Relaxed structures from a DFT study of N on O's site in amorphous In-Ga oxide (In:Ga = 1:1)

They can include metastable forms and reference structures, such as a clean host or a free molecule. Learned potentials proposed many of the starting structures, and made any amorphous part.

A periodic cell (Ga36In36NO107, charge -1), relaxed in HSE06:
180
Lattice="13.2129 0 0 0 13.2129 0 0 0 13.2129" pbc="T T T"
O 11.864 11.643 0.015
O 2.784 7.866 0.111
In 8.081 8.373 0.148
O 1.954 10.97 0.149
O 5.764 0.183 0.187
Ga 13.179 5.203 0.205
O 12.833 3.43 0.259
O 8.925 12.07 0.261
In 4.659 2.099 0.464
O 6.295 3.59 0.545
Ga 12.633 0.046 0.589
O 2.777 0.931 0.627
O 9.941 7.563 0.809
O 11.143 1.167 0.867
Ga 2.863 6.263 0.982
In 13.142 10.227 0.995
O 6.644 7.203 1.099
In 9.995 5.489 1.178
In 3.106 9.577 1.244
O 1.215 5.679 1.519
Ga 2.381 12.506 1.504
Ga 6.723 0.211 1.741
O 8.262 1.339 1.733
O 3.535 3.457 1.709
O 4.465 5.992 1.911
O 8.697 9.598 1.87
O 0.512 12.206 1.88
Ga 8.919 11.403 1.952
O 0.184 1.417 2.076
In 11.881 2.831 2.073
O 3.754 11.453 2.145
O 8.314 5.05 2.296
In 2.032 2.296 2.403
In 7.345 3.223 2.358
Ga 10.135 8.568 2.397
O 1.28 9.293 2.386
O 5.601 1.454 2.546
O 11.418 4.821 2.519
Ga 5.533 7.426 2.545
O 11.628 9.607 2.5
O 4.479 8.877 2.623
O 7.353 12.091 2.821
O 10.223 12.222 2.991
Ga 4.179 4.354 3.238
O 2.492 0.413 3.331
Ga 1.084 5.314 3.332
O 0.649 3.552 3.548
In 9.323 0.785 3.631
O 9.878 7.215 3.576
O 5.961 4.178 3.675
In 4.729 10.651 3.749
In 0.357 0.221 3.758
O 10.917 2.096 3.778
O 2.839 5.49 3.9
In 8.13 6.089 4.066
O 0.047 6.569 4.118
In 4.418 0.978 4.222
O 8.355 2.67 4.223
O 6.362 7.137 4.155
In 0.633 8.616 4.197
In 11.268 10.778 4.234
O 3.467 2.836 4.361
In 11.326 5.963 4.463
O 6.451 9.845 4.533
O 9.359 10.382 4.831
O 12.812 11.967 4.908
O 5.243 12.463 5.047
O 9.552 4.962 5.142
In 7.491 11.571 5.056
Ga 10.225 3.165 5.155
O 2.348 7.699 5.22
O 12.008 8.932 5.174
In 6.82 3.402 5.433
O 8.571 0.035 5.454
O 0.232 1.397 5.5
Ga 0.355 3.222 5.487
O 11.935 4.163 5.554
Ga 6.497 8.375 5.616
O 3.833 10.377 5.569
Ga 2.729 5.946 5.787
O 1.142 10.012 5.889
O 5.255 2.107 6.035
O 8.3 7.872 6.024
O 1.831 4.182 6.074
Ga 3.629 3.25 6.249
O 4.388 5.021 6.243
Ga 2.715 9.154 6.237
O 7.226 5.308 6.278
Ga 9.065 9.52 6.396
Ga 0.825 11.73 6.364
O 10.39 1.88 6.559
Ga 4.204 11.892 6.666
O 2.429 12.681 6.704
O 11.157 6.699 6.754
Ga 11.892 8.423 6.94
O 7.591 10.47 6.905
O 7.631 2.282 6.997
O 5.454 7.74 7.022
Ga 8.953 0.711 7.205
Ga 5.719 5.907 7.208
In 9.045 6.267 7.181
In 12.232 1.116 7.313
O 10.528 9.609 7.513
Ga 6.033 1.263 7.627
O 13.126 3.048 7.622
O 2.312 6.165 7.594
In 11.789 4.688 7.694
O 12.998 12.397 7.693
O 4.573 0.168 7.827
O 9.781 4.523 7.996
O 2.894 8.754 7.987
O 4.904 10.798 8.007
Ga 2.863 0.827 8.144
N 3.249 2.727 8.079
O 10.25 12.801 8.139
O 7.323 13.129 8.086
O 13.164 8.534 8.223
In 1.713 4.196 8.386
Ga 1.489 7.523 8.451
In 8.101 3.458 8.616
Ga 4.581 9.111 8.657
Ga 10.343 11.06 8.735
O 6.195 5.037 8.812
O 0.104 5.543 8.828
In 6.85 11.116 8.792
O 8.249 6.956 9.013
O 9.041 1.658 9.12
O 6.234 2.212 9.304
O 8.78 10.493 9.518
O 1.888 0.346 9.596
O 12.212 1.04 9.582
O 6.214 9.124 9.601
In 4.752 3.614 9.783
In 0.109 12.44 9.79
Ga 10.448 0.845 9.945
O 3.156 4.986 10.054
O 11.603 10.954 10.103
In 7.505 0.657 10.271
Ga 7.393 5.848 10.314
O 1.346 7.558 10.289
In 8.35 8.632 10.355
In 12.959 9.136 10.441
O 1.074 10.721 10.367
O 8.527 4.255 10.487
O 3.766 9.13 10.457
Ga 12.862 5.921 10.581
O 11.77 4.354 10.694
O 11.746 7.388 10.662
O 6.428 12.193 10.656
O 1.382 2.863 10.966
O 9.543 12.93 11.075
In 3.092 7.137 11.298
Ga 10.142 3.958 11.352
O 6.231 4.674 11.405
Ga 5.506 9.079 11.446
In 2.803 10.776 11.422
O 10.574 2.13 11.465
O 3.676 12.651 11.471
In 2.358 1.037 11.588
In 12.67 2.443 11.551
Ga 2.483 4.182 11.605
O 3.895 2.668 11.727
O 8.04 6.92 11.676
O 5.14 7.263 11.684
O 0.956 5.454 11.87
O 9.888 9.112 11.895
O 7.755 1.778 12.009
O 7.204 9.556 11.989
In 10.261 11.152 11.986
Ga 5.329 12.13 12.125
O 0.284 0.55 12.178
Ga 7.508 3.566 12.251
Ga 11.209 7.819 12.461
O 12.678 8.939 12.627
O 4.697 10.415 12.571
O 3.472 5.324 12.718
In 9.401 0.896 13.025
O 9.216 4.112 12.968
In 5.618 5.777 13.112
O 11.622 6.044 13.05
